Relaxed structures: Pm-3m LaAlO3(110) on R3c BiAlO3(11-20)

2 cells of LaAlO3(110) on 1 of BiAlO3(11-20), with [1-10] along [1-10-1]; the film is strained by +1.3% and +0.2% in the plane and −0.2% along its normal. The learned potential PET-MAD placed the film on the substrate, for up to three pairs of terminations. DFT then relaxed up to 6 Å on each side of the interface, with the rest of the substrate held and the rest of the film rigid, and the same atoms of each slab alone.

The interface (28 Al, 14 Bi, 14 La and 84 O atoms), relaxed in r2SCAN+rVV10:
140
Lattice="5.3878 0 0 0.0728 7.5934 0 0 0 50.4" pbc="T T F"
O 2.088 2.393 6.708
O 1.519 5.845 6.889
Bi 0.89 3.89 7.498
O 3.318 0.109 7.564
Bi 0.171 0.002 7.947
Al 3.016 1.836 8.094
Al 2.897 6.042 8.144
O 2.832 4.226 8.41
O 4.528 1.928 9.088
O 4.516 6.167 9.211
O 1.698 6.447 9.417
O 1.822 1.906 9.462
O 0.555 4.067 10.406
Al 0.255 2.152 10.578
Bi 2.764 3.925 10.71
Al 0.34 5.932 10.662
Bi 2.682 0.223 10.847
O 0.401 0.295 11.013
O 1.914 5.855 11.901
O 4.4 2.397 11.954
O 1.726 2.326 12.053
O 4.619 5.865 12.18
O 3.153 0.262 13.155
Bi 0.063 0.044 13.369
Al 3.023 2.116 13.369
Bi 0.099 3.841 13.369
Al 3.06 5.913 13.369
O 3.189 4.058 13.583
O 4.582 2.068 14.557
O 1.712 6.168 14.642
O 4.406 6.168 14.771
O 1.888 2.068 14.856
O 0.495 4.058 15.831
Bi 2.757 0.044 16.045
Al 0.329 2.116 16.045
Bi 2.793 3.841 16.045
Al 0.366 5.913 16.045
O 0.459 0.262 16.259
O 1.925 5.865 17.233
O 4.37 2.372 17.318
O 1.676 2.372 17.447
O 4.619 5.865 17.532
O 3.153 0.262 18.506
Bi 0.063 0.044 18.72
Al 3.023 2.116 18.72
Bi 0.099 3.841 18.72
Al 3.06 5.913 18.72
O 3.189 4.058 18.934
O 4.588 2.069 19.913
O 1.719 6.183 19.998
O 4.413 6.174 20.124
O 1.895 2.062 20.208
O 0.505 4.061 21.178
Bi 2.75 0.041 21.398
Al 0.33 2.113 21.405
Bi 2.792 3.831 21.401
Al 0.367 5.912 21.4
O 0.476 0.261 21.625
O 1.934 5.863 22.577
O 4.388 2.359 22.693
O 1.69 2.383 22.778
O 4.638 5.867 22.898
O 3.121 0.255 23.917
Al 2.992 2.126 24.081
Bi 0.1 3.814 24.103
Al 3.033 5.91 24.078
Bi 0.148 7.59 24.098
O 3.213 4.059 24.277
O 4.482 2.057 25.319
O 1.676 6.048 25.354
O 1.813 2.107 25.522
O 4.353 6.139 25.476
Al 0.336 2.124 26.744
O 0.276 4.048 26.651
Al 0.356 5.946 26.748
La 2.952 0.246 26.768
La 2.997 4.027 26.775
O 0.346 0.251 26.896
O 4.285 2.179 28.021
O 1.738 5.851 28.039
O 1.593 2.245 28.147
O 4.432 5.902 28.127
La 0.277 0.246 29.429
O 2.949 0.246 29.362
Al 2.989 2.155 29.42
La 0.312 4.045 29.423
Al 3.042 5.929 29.418
O 3.047 4.043 29.487
O 4.372 2.113 30.72
O 1.662 5.95 30.727
O 1.68 2.132 30.784
O 4.355 5.976 30.776
O 0.283 0.246 32.085
La 2.977 0.246 32.085
Al 0.302 2.144 32.085
O 0.32 4.043 32.085
La 3.014 4.043 32.085
Al 0.338 5.941 32.085
O 1.649 2.144 33.417
O 4.343 2.144 33.417
O 1.685 5.941 33.417
O 4.379 5.941 33.417
La 0.283 0.246 34.749
O 2.977 0.246 34.749
Al 2.995 2.144 34.749
La 0.32 4.043 34.749
O 3.014 4.043 34.749
Al 3.032 5.941 34.749
O 1.649 2.144 36.081
O 4.343 2.144 36.081
O 1.685 5.941 36.081
O 4.379 5.941 36.081
O 0.283 0.246 37.413
La 2.977 0.246 37.413
Al 0.302 2.144 37.413
O 0.32 4.043 37.413
La 3.014 4.043 37.413
Al 0.338 5.941 37.413
O 4.273 2.146 38.668
O 4.309 5.942 38.668
O 1.597 2.144 38.798
O 1.634 5.941 38.798
La 0.312 0.242 40.058
O 2.954 0.246 40.082
Al 2.993 2.145 40.08
La 0.348 4.038 40.058
O 2.99 4.043 40.082
Al 3.03 5.941 40.08
O 4.457 2.145 41.223
O 4.493 5.941 41.223
O 1.71 2.147 41.564
O 1.747 5.944 41.564
Al 0.139 2.144 42.676
Al 0.175 5.941 42.676
O 0.407 0.247 42.829
La 3.048 0.253 42.787
O 0.443 4.043 42.829
La 3.085 4.05 42.787
O 4.024 2.153 43.746
O 4.06 5.949 43.746

The strained slab of Pm-3m LaAlO3(110) alone (14 Al, 14 La and 42 O atoms), relaxed in r2SCAN+rVV10:
70
Lattice="5.3878 0 0 0.0728 7.5934 0 0 0 32" pbc="T T F"
O 2.005 2.142 6.995
O 4.062 5.936 6.995
La 2.997 0.243 7.928
La 3.034 4.039 7.926
O 0.304 0.242 7.962
O 0.34 4.039 7.976
Al 0.539 2.142 8.074
Al 0.141 5.936 8.074
O 4.254 2.139 9.075
O 1.814 5.938 9.076
O 1.511 2.137 9.579
O 4.557 5.942 9.579
O 3.034 4.039 10.641
La 0.304 0.242 10.679
O 2.997 0.242 10.65
Al 3.005 2.141 10.662
La 0.34 4.04 10.686
Al 3.063 5.937 10.662
O 4.46 2.143 11.891
O 1.609 5.935 11.892
O 1.785 2.144 12.116
O 4.284 5.934 12.115
O 0.304 0.242 13.34
La 2.998 0.242 13.34
Al 0.322 2.14 13.34
O 0.34 4.039 13.34
La 3.034 4.039 13.34
Al 0.358 5.937 13.34
O 1.669 2.14 14.672
O 4.363 2.14 14.672
O 1.706 5.937 14.672
O 4.399 5.937 14.672
La 0.304 0.242 16.004
O 2.998 0.242 16.004
Al 3.016 2.14 16.004
La 0.34 4.039 16.004
O 3.034 4.039 16.004
Al 3.052 5.937 16.004
O 1.669 2.14 17.336
O 4.363 2.14 17.336
O 1.706 5.937 17.336
O 4.399 5.937 17.336
O 0.304 0.242 18.668
La 2.998 0.242 18.668
Al 0.322 2.14 18.668
O 0.34 4.039 18.668
La 3.034 4.039 18.668
Al 0.358 5.937 18.668
O 4.293 2.142 19.923
O 4.33 5.939 19.923
O 1.618 2.14 20.053
O 1.654 5.937 20.053
La 0.332 0.238 21.313
O 2.974 0.243 21.336
Al 3.014 2.141 21.334
La 0.368 4.035 21.313
O 3.01 4.039 21.336
Al 3.05 5.938 21.334
O 4.477 2.141 22.477
O 4.514 5.938 22.477
O 1.731 2.143 22.818
O 1.767 5.94 22.818
Al 0.16 2.14 23.93
Al 0.196 5.937 23.93
La 3.069 0.249 24.042
La 3.105 4.046 24.042
O 0.427 0.243 24.083
O 0.464 4.04 24.083
O 4.044 2.149 25
O 4.081 5.946 25

The interface (28 Al, 14 Bi, 14 La and 84 O atoms), relaxed in r2SCAN+rVV10:
140
Lattice="5.3878 0 0 0.0728 7.5934 0 0 0 50.4" pbc="T T F"
O 4.176 2.322 6.715
O 4.414 5.783 6.879
Bi 5.238 3.905 7.612
Bi 5.234 0.099 7.79
O 3.051 0.223 7.778
Al 3.12 2.039 8.178
Al 3.126 5.962 8.217
O 3.176 4.07 8.323
O 1.669 6.189 9.235
O 4.565 1.868 9.256
O 1.837 2.037 9.432
O 4.433 6.305 9.442
O 0.485 4.061 10.444
Bi 2.72 0.138 10.746
Al 0.309 2.127 10.653
Bi 2.724 3.9 10.742
Al 0.368 5.93 10.658
O 0.496 0.266 10.99
O 1.932 5.84 11.865
O 4.388 2.368 11.976
O 1.702 2.361 12.062
O 4.619 5.865 12.172
O 3.153 0.262 13.146
Bi 0.063 0.044 13.36
Al 3.023 2.116 13.36
Bi 0.099 3.841 13.36
Al 3.06 5.913 13.36
O 3.189 4.058 13.574
O 4.582 2.068 14.549
O 1.712 6.168 14.633
O 1.888 2.068 14.847
O 4.406 6.168 14.763
O 0.495 4.058 15.822
Bi 2.757 0.044 16.036
Al 0.329 2.116 16.036
Bi 2.793 3.841 16.036
Al 0.366 5.913 16.036
O 0.459 0.262 16.25
O 1.925 5.865 17.225
O 4.37 2.372 17.309
O 1.676 2.372 17.439
O 4.619 5.865 17.523
O 3.153 0.262 18.498
Bi 0.063 0.044 18.712
Al 3.023 2.116 18.712
Bi 0.099 3.841 18.712
Al 3.06 5.913 18.712
O 3.189 4.058 18.926
O 4.588 2.069 19.905
O 1.719 6.182 19.989
O 4.412 6.175 20.117
O 1.894 2.063 20.199
O 0.506 4.061 21.168
Bi 2.749 0.042 21.39
Al 0.331 2.114 21.397
Bi 2.793 3.831 21.392
Al 0.368 5.912 21.392
O 0.475 0.261 21.616
O 1.936 5.861 22.568
O 4.389 2.359 22.686
O 1.692 2.384 22.769
O 4.638 5.867 22.89
O 3.121 0.254 23.907
Al 2.993 2.126 24.072
Bi 0.1 3.817 24.095
Al 3.034 5.91 24.069
Bi 0.148 7.592 24.088
O 3.215 4.059 24.27
O 4.483 2.054 25.311
O 1.677 6.048 25.345
O 1.813 2.107 25.513
O 4.354 6.142 25.468
O 0.274 4.048 26.64
Al 0.337 2.124 26.735
Al 0.357 5.946 26.739
La 2.952 0.248 26.759
La 2.997 4.028 26.767
O 0.35 0.251 26.891
O 4.285 2.179 28.013
O 1.739 5.847 28.03
O 1.595 2.249 28.138
O 4.433 5.902 28.119
La 0.277 0.247 29.421
O 2.947 0.246 29.352
Al 2.989 2.156 29.412
La 0.313 4.046 29.414
Al 3.042 5.93 29.409
O 3.049 4.043 29.481
O 4.372 2.111 30.713
O 1.661 5.95 30.717
O 1.68 2.132 30.775
O 4.355 5.978 30.768
O 0.284 0.246 32.077
La 2.978 0.246 32.077
Al 0.302 2.145 32.077
O 0.32 4.043 32.077
La 3.014 4.043 32.077
Al 0.338 5.941 32.077
O 1.649 2.145 33.409
O 4.343 2.145 33.409
O 1.685 5.941 33.409
O 4.379 5.941 33.409
La 0.284 0.246 34.741
O 2.978 0.246 34.741
Al 2.996 2.145 34.741
La 0.32 4.043 34.741
O 3.014 4.043 34.741
Al 3.032 5.941 34.741
O 1.649 2.145 36.073
O 4.343 2.145 36.073
O 1.685 5.941 36.073
O 4.379 5.941 36.073
O 0.284 0.246 37.405
La 2.978 0.246 37.405
Al 0.302 2.145 37.405
O 0.32 4.043 37.405
La 3.014 4.043 37.405
Al 0.338 5.941 37.405
O 1.718 2.143 38.66
O 1.755 5.94 38.66
O 4.394 2.145 38.79
O 4.431 5.942 38.79
La 0.256 0.251 40.05
La 0.292 4.048 40.05
O 3.001 0.246 40.073
Al 2.998 2.144 40.071
O 3.038 4.043 40.073
Al 3.035 5.941 40.071
O 1.535 2.144 41.214
O 1.571 5.941 41.214
O 4.281 2.142 41.555
O 4.317 5.938 41.555
Al 0.464 2.145 42.667
Al 0.501 5.941 42.667
O 0.16 0.246 42.82
La 2.907 0.239 42.779
O 0.197 4.042 42.82
La 2.943 4.036 42.779
O 1.967 2.136 43.737
O 2.004 5.933 43.737

The interface (28 Al, 14 Bi, 14 La and 84 O atoms), relaxed in r2SCAN+rVV10:
140
Lattice="5.3878 0 0 0.0728 7.5934 0 0 0 50.4" pbc="T T F"
O 4.513 5.861 6.794
O 1.227 2.212 6.949
Bi 5.332 0.047 7.696
O 3.182 0.384 7.666
Bi 0.197 3.829 7.914
Al 2.711 2.104 7.988
O 3.005 3.985 8.009
Al 3.206 5.832 8.035
O 4.566 2.132 9.028
O 1.723 6.189 9.074
O 4.385 6.183 9.392
O 1.884 2.035 9.575
O 0.515 4.073 10.341
Bi 2.764 0.033 10.588
Al 0.294 2.102 10.579
Al 0.363 5.932 10.59
Bi 2.787 3.825 10.659
O 0.445 0.254 10.838
O 1.926 5.852 11.769
O 4.35 2.374 11.858
O 1.647 2.416 12.055
O 4.619 5.865 12.094
O 3.153 0.262 13.069
Bi 0.063 0.044 13.283
Al 3.023 2.116 13.283
Bi 0.099 3.841 13.283
Al 3.06 5.913 13.283
O 3.189 4.058 13.497
O 4.582 2.068 14.472
O 1.712 6.168 14.556
O 4.406 6.168 14.686
O 1.888 2.068 14.77
O 0.495 4.058 15.745
Bi 2.757 0.044 15.959
Al 0.329 2.116 15.959
Bi 2.793 3.841 15.959
Al 0.366 5.913 15.959
O 0.459 0.262 16.173
O 1.925 5.865 17.147
O 4.37 2.372 17.232
O 1.676 2.372 17.361
O 4.619 5.865 17.446
O 3.153 0.262 18.42
Bi 0.063 0.044 18.634
Al 3.023 2.116 18.634
Bi 0.099 3.841 18.634
Al 3.06 5.913 18.634
O 3.189 4.058 18.848
O 4.589 2.068 19.827
O 1.72 6.183 19.912
O 4.412 6.176 20.039
O 1.895 2.063 20.123
O 0.506 4.059 21.091
Bi 2.748 0.041 21.312
Al 0.33 2.113 21.319
Bi 2.793 3.831 21.315
Al 0.367 5.911 21.314
O 0.474 0.26 21.539
O 1.934 5.861 22.491
O 4.387 2.359 22.607
O 1.691 2.385 22.692
O 4.637 5.867 22.812
O 3.122 0.255 23.83
Al 2.992 2.127 23.995
Bi 0.099 3.815 24.018
Al 3.033 5.91 23.992
Bi 0.147 7.591 24.011
O 3.213 4.059 24.192
O 4.483 2.056 25.233
O 1.677 6.049 25.27
O 1.813 2.107 25.437
O 4.354 6.141 25.39
O 0.275 4.048 26.564
La 2.951 0.246 26.682
Al 0.335 2.124 26.658
La 2.996 4.028 26.69
Al 0.355 5.946 26.662
O 0.347 0.251 26.812
O 4.284 2.18 27.935
O 1.737 5.849 27.954
O 4.43 5.901 28.041
O 1.593 2.247 28.062
La 0.276 0.246 29.344
O 2.948 0.246 29.276
Al 2.988 2.156 29.335
La 0.311 4.046 29.337
Al 3.041 5.93 29.332
O 3.047 4.043 29.403
O 4.372 2.112 30.635
O 1.662 5.95 30.642
O 1.68 2.132 30.699
O 4.355 5.977 30.69
O 0.283 0.246 32
La 2.977 0.246 32
Al 0.301 2.144 32
O 0.319 4.043 32
La 3.013 4.043 32
Al 0.338 5.941 32
O 1.648 2.144 33.332
O 4.342 2.144 33.332
O 1.685 5.941 33.332
O 4.378 5.941 33.332
La 0.283 0.246 34.664
O 2.977 0.246 34.664
Al 2.995 2.144 34.664
La 0.319 4.043 34.664
O 3.013 4.043 34.664
Al 3.031 5.941 34.664
O 1.648 2.144 35.996
O 4.342 2.144 35.996
O 1.685 5.941 35.996
O 4.378 5.941 35.996
O 0.283 0.246 37.328
La 2.977 0.246 37.328
Al 0.301 2.144 37.328
O 0.319 4.043 37.328
La 3.013 4.043 37.328
Al 0.338 5.941 37.328
O 4.272 2.146 38.583
O 4.309 5.943 38.583
O 1.597 2.144 38.713
O 1.633 5.941 38.713
La 0.311 0.242 39.973
O 2.953 0.246 39.997
Al 2.993 2.145 39.994
La 0.347 4.038 39.973
O 2.99 4.043 39.997
Al 3.029 5.942 39.994
O 4.456 2.145 41.137
O 4.493 5.942 41.137
O 1.71 2.147 41.478
O 1.746 5.944 41.478
Al 0.139 2.144 42.591
Al 0.175 5.941 42.591
O 0.406 0.247 42.743
La 3.048 0.253 42.702
O 0.443 4.044 42.743
La 3.084 4.05 42.702
O 4.023 2.153 43.66
O 4.06 5.95 43.66
